Relaxed crystal structures

Bi (C2/m), relaxed in r2SCAN+rVV10:
{"group": "C2/m", "cell": {"a": 6.807, "b": 6.231, "c": 3.322, "beta": 109.49}, "sites": [["Bi", "4i", 0.2412, 0, 0.124]]}

Cs2CuBi (Cmcm), relaxed in PBEsol:
{"group": "Cmcm", "cell": {"a": 11.782, "b": 7.792, "c": 7.03}, "sites": [["Cs", "8g", 0.1631, 0.6847, 0.25], ["Cu", "4a", 0, 0, 0], ["Bi", "4c", 0, 0.2388, 0.25]]}

Rb2BiSb (P212121), relaxed in r2SCAN+rVV10:
{"group": "P2_12_12_1", "cell": {"a": 7.357, "b": 7.342, "c": 12.892}, "sites": [["Rb", "4a", 0.4051, 0.925, 0.0388], ["Rb", "4a", 0.1496, 0.6628, 0.3278], ["Sb", "4a", 0.3009, 0.1625, 0.2862], ["Bi", "4a", 0.4159, 0.4249, 0.1246]]}
